Relaxed structures from a DFT study of CH3CH2CH2C adsorbed on Co/Si-terminated CoSi(100)

They can include metastable forms and reference structures, such as a clean host or a free molecule. Learned potentials proposed many of the starting structures, and made any amorphous part.

A slab (C4Co48H7Si48), relaxed in rev-vdW-DF2 with the first 48 atoms held:
107
Lattice="12.4992 0 0 -3.1248 9.3744 0 0 0 25" pbc="T T F"
Co 0 2.219 6
Co 6.25 2.219 6
Co 3.125 5.344 6
Co 9.374 5.344 6
Co 0 8.469 6
Co 6.25 8.469 6
Si 0.983 0 6.055
Si 7.232 0 6.055
Si 4.107 3.125 6.055
Si 10.357 3.125 6.055
Si 0.983 6.25 6.055
Si 7.232 6.25 6.055
Si 4.687 0.58 6.874
Si 10.937 0.58 6.874
Co 2.468 1.562 6.929
Co 8.718 1.562 6.929
Si 1.562 3.704 6.874
Si 7.812 3.704 6.874
Co -0.657 4.687 6.929
Co 5.593 4.687 6.929
Si -1.562 6.829 6.874
Si 4.687 6.829 6.874
Co 2.468 7.812 6.929
Co 8.718 7.812 6.929
Co 4.687 2.468 8.21
Co 10.937 2.468 8.21
Co 1.562 5.593 8.21
Co 7.812 5.593 8.21
Co -1.562 8.718 8.21
Co 4.687 8.718 8.21
Si 0.58 1.562 8.264
Si 6.829 1.562 8.264
Si 3.704 4.687 8.264
Si 9.954 4.687 8.264
Si 0.58 7.812 8.264
Si 6.829 7.812 8.264
Co 5.344 0 9.139
Co 11.594 0 9.139
Si 3.125 0.983 9.084
Si 9.374 0.983 9.084
Co 2.219 3.125 9.139
Co 8.469 3.125 9.139
Si 0 4.107 9.084
Si 6.25 4.107 9.084
Co -0.906 6.25 9.139
Co 5.344 6.25 9.139
Si 3.125 7.232 9.084
Si 9.374 7.232 9.084
Co 0.006 2.216 10.423
Co 6.27 2.216 10.411
Co 3.143 5.339 10.445
Co 9.386 5.342 10.428
Co 0.011 8.464 10.428
Co 6.255 8.462 10.425
Si 7.237 0.003 10.478
Si 4.119 3.112 10.457
Si 10.36 3.132 10.492
Si 0.991 6.255 10.517
Si 7.231 6.251 10.491
Si -2.145 9.372 10.494
Si 4.68 0.579 11.281
Si 10.935 0.568 11.3
Co 8.733 1.543 11.302
Co 2.47 1.552 11.307
Si 1.564 3.693 11.305
Si 7.82 3.702 11.3
Co -0.625 4.673 11.309
Co 5.616 4.663 11.297
Si -1.557 6.824 11.303
Si 4.675 6.825 11.335
Co 2.475 7.806 11.328
Co 8.727 7.785 11.309
Co 4.741 2.489 12.578
Co 10.976 2.49 12.607
Co 7.844 5.616 12.616
Co -1.526 8.738 12.613
Co 4.745 8.778 12.602
Si 3.765 4.562 12.74
Co 1.645 5.56 12.66
Si 0.59 1.53 12.835
Si 6.866 1.586 12.832
Si 9.986 4.686 12.844
Si 6.836 7.778 12.832
Si 0.616 7.819 12.885
Co 5.287 0.079 13.419
Co 2.174 3.031 13.449
Co 8.475 3.085 13.399
Co -0.911 6.208 13.412
Co 5.326 6.178 13.446
Co 8.443 9.312 13.404
Si 3.185 0.95 13.457
Si 9.468 0.954 13.47
Si 0.052 4.07 13.462
Si 6.355 4.062 13.484
Si 9.469 7.193 13.469
Si 3.175 7.504 13.555
C 3.31 5.782 14.14
H 2.271 3.364 15.239
H 4.044 3.443 15.599
C 3.043 5.373 15.584
C 3.071 3.878 15.872
H 2.058 5.776 15.89
H 3.788 5.864 16.239
C 2.709 3.527 17.312
H 2.721 2.44 17.472
H 1.707 3.901 17.57
H 3.431 3.981 18.008

A slab (C4Co48H7Si48), relaxed in rev-vdW-DF2 with the first 48 atoms held:
107
Lattice="12.4992 0 0 -3.1248 9.3744 0 0 0 25" pbc="T T F"
Co 0 2.219 6
Co 6.25 2.219 6
Co 3.125 5.344 6
Co 9.374 5.344 6
Co 0 8.469 6
Co 6.25 8.469 6
Si 0.983 0 6.055
Si 7.232 0 6.055
Si 4.107 3.125 6.055
Si 10.357 3.125 6.055
Si 0.983 6.25 6.055
Si 7.232 6.25 6.055
Si 4.687 0.58 6.874
Si 10.937 0.58 6.874
Co 2.468 1.562 6.929
Co 8.718 1.562 6.929
Si 1.562 3.704 6.874
Si 7.812 3.704 6.874
Co -0.657 4.687 6.929
Co 5.593 4.687 6.929
Si -1.562 6.829 6.874
Si 4.687 6.829 6.874
Co 2.468 7.812 6.929
Co 8.718 7.812 6.929
Co 4.687 2.468 8.21
Co 10.937 2.468 8.21
Co 1.562 5.593 8.21
Co 7.812 5.593 8.21
Co -1.562 8.718 8.21
Co 4.687 8.718 8.21
Si 0.58 1.562 8.264
Si 6.829 1.562 8.264
Si 3.704 4.687 8.264
Si 9.954 4.687 8.264
Si 0.58 7.812 8.264
Si 6.829 7.812 8.264
Co 5.344 0 9.139
Co 11.594 0 9.139
Si 3.125 0.983 9.084
Si 9.374 0.983 9.084
Co 2.219 3.125 9.139
Co 8.469 3.125 9.139
Si 0 4.107 9.084
Si 6.25 4.107 9.084
Co -0.906 6.25 9.139
Co 5.344 6.25 9.139
Si 3.125 7.232 9.084
Si 9.374 7.232 9.084
Co 0.015 2.216 10.425
Co 6.269 2.213 10.447
Co 3.135 5.332 10.427
Co 9.378 5.336 10.423
Co 0.005 8.467 10.421
Co 6.268 8.471 10.415
Si 0.986 0.008 10.494
Si 4.114 3.127 10.52
Si 10.359 3.127 10.487
Si 0.979 6.245 10.491
Si 7.234 6.254 10.477
Si 4.118 9.361 10.463
Si 4.685 0.566 11.301
Si 10.953 0.576 11.295
Co 2.502 1.546 11.317
Co 8.741 1.551 11.309
Si 1.569 3.697 11.304
Si 7.802 3.703 11.34
Co -0.646 4.66 11.303
Co 5.598 4.683 11.326
Si -1.565 6.817 11.298
Si 4.67 6.832 11.285
Co 2.473 7.79 11.287
Co 8.731 7.79 11.301
Co 10.979 2.487 12.605
Co 1.598 5.617 12.609
Co 7.862 5.65 12.6
Co -1.528 8.735 12.605
Co 4.733 8.741 12.594
Si 6.886 1.435 12.731
Co 4.769 2.44 12.661
Si 0.615 1.557 12.849
Si 9.964 4.655 12.819
Si 0.591 7.784 12.836
Si 6.865 7.828 12.832
Si 3.732 4.702 12.882
Co 2.213 3.086 13.411
Co -0.932 6.186 13.399
Co 5.276 6.331 13.421
Co 2.152 9.3 13.418
Co 8.477 9.33 13.395
Si 3.182 0.94 13.486
Si 9.487 0.921 13.464
Co 8.469 3.051 13.474
Si 0.093 4.071 13.467
Si 6.276 4.377 13.543
Si 3.171 7.224 13.473
Si 9.466 7.196 13.47
C 6.464 2.656 14.126
H 8.867 3.592 15.251
C 6.332 2.231 15.583
H 6.69 1.19 15.708
H 5.266 2.236 15.87
H 9.059 2.168 16.344
C 8.611 3.168 16.268
H 6.709 4.18 16.438
C 7.112 3.155 16.528
H 9.147 3.845 16.952
H 6.929 2.838 17.568

A slab (C4Co48H7Si48), relaxed in rev-vdW-DF2 with the first 48 atoms held:
107
Lattice="12.4992 0 0 -3.1248 9.3744 0 0 0 25" pbc="T T F"
Co 0 2.219 6
Co 6.25 2.219 6
Co 3.125 5.344 6
Co 9.374 5.344 6
Co 0 8.469 6
Co 6.25 8.469 6
Si 0.983 0 6.055
Si 7.232 0 6.055
Si 4.107 3.125 6.055
Si 10.357 3.125 6.055
Si 0.983 6.25 6.055
Si 7.232 6.25 6.055
Si 4.687 0.58 6.874
Si 10.937 0.58 6.874
Co 2.468 1.562 6.929
Co 8.718 1.562 6.929
Si 1.562 3.704 6.874
Si 7.812 3.704 6.874
Co -0.657 4.687 6.929
Co 5.593 4.687 6.929
Si -1.562 6.829 6.874
Si 4.687 6.829 6.874
Co 2.468 7.812 6.929
Co 8.718 7.812 6.929
Co 4.687 2.468 8.21
Co 10.937 2.468 8.21
Co 1.562 5.593 8.21
Co 7.812 5.593 8.21
Co -1.562 8.718 8.21
Co 4.687 8.718 8.21
Si 0.58 1.562 8.264
Si 6.829 1.562 8.264
Si 3.704 4.687 8.264
Si 9.954 4.687 8.264
Si 0.58 7.812 8.264
Si 6.829 7.812 8.264
Co 5.344 0 9.139
Co 11.594 0 9.139
Si 3.125 0.983 9.084
Si 9.374 0.983 9.084
Co 2.219 3.125 9.139
Co 8.469 3.125 9.139
Si 0 4.107 9.084
Si 6.25 4.107 9.084
Co -0.906 6.25 9.139
Co 5.344 6.25 9.139
Si 3.125 7.232 9.084
Si 9.374 7.232 9.084
Co 0.02 2.212 10.446
Co 6.264 2.216 10.425
Co 3.128 5.337 10.424
Co 9.385 5.333 10.427
Co 0.018 8.47 10.415
Co 6.256 8.467 10.422
Si 7.236 0.008 10.493
Si 4.109 3.127 10.487
Si 10.364 3.128 10.518
Si 7.229 6.245 10.491
Si 0.984 6.254 10.478
Si -2.131 9.359 10.464
Si 4.703 0.577 11.295
Si 10.935 0.564 11.303
Co 2.492 1.549 11.309
Co 8.75 1.546 11.316
Si 1.551 3.703 11.338
Si 7.819 3.698 11.304
Co -0.651 4.683 11.327
Co 5.604 4.66 11.305
Si -1.578 6.83 11.287
Si 4.685 6.817 11.299
Co 2.48 7.79 11.301
Co 8.724 7.79 11.289
Co 4.729 2.49 12.607
Co 7.849 5.618 12.61
Co 1.613 5.65 12.6
Co -1.517 8.739 12.598
Co 4.722 8.735 12.604
Si 0.638 1.433 12.727
Co 11.015 2.439 12.656
Si 6.865 1.558 12.847
Si 3.712 4.656 12.819
Si 0.616 7.827 12.834
Si 6.842 7.784 12.838
Si 9.984 4.7 12.884
Co 8.462 3.087 13.411
Co 5.318 6.186 13.4
Co -0.97 6.326 13.425
Co 2.228 9.332 13.395
Co 8.403 9.297 13.427
Si 3.239 0.925 13.463
Si 9.429 0.943 13.484
Co 2.214 3.056 13.47
Si 6.344 4.072 13.467
Si 3.216 7.197 13.471
Si 9.423 7.22 13.476
Si 0.037 4.373 13.554
C 0.185 2.643 14.118
H 2.71 3.335 15.293
H 11.98 1.169 15.553
C -0.028 2.164 15.556
H 1.816 1.157 16.084
H -0.743 2.844 16.054
C 2.174 3.273 16.284
C 1.259 2.06 16.389
H 1.641 4.226 16.418
H 3 3.224 17.011
H 0.974 1.907 17.444
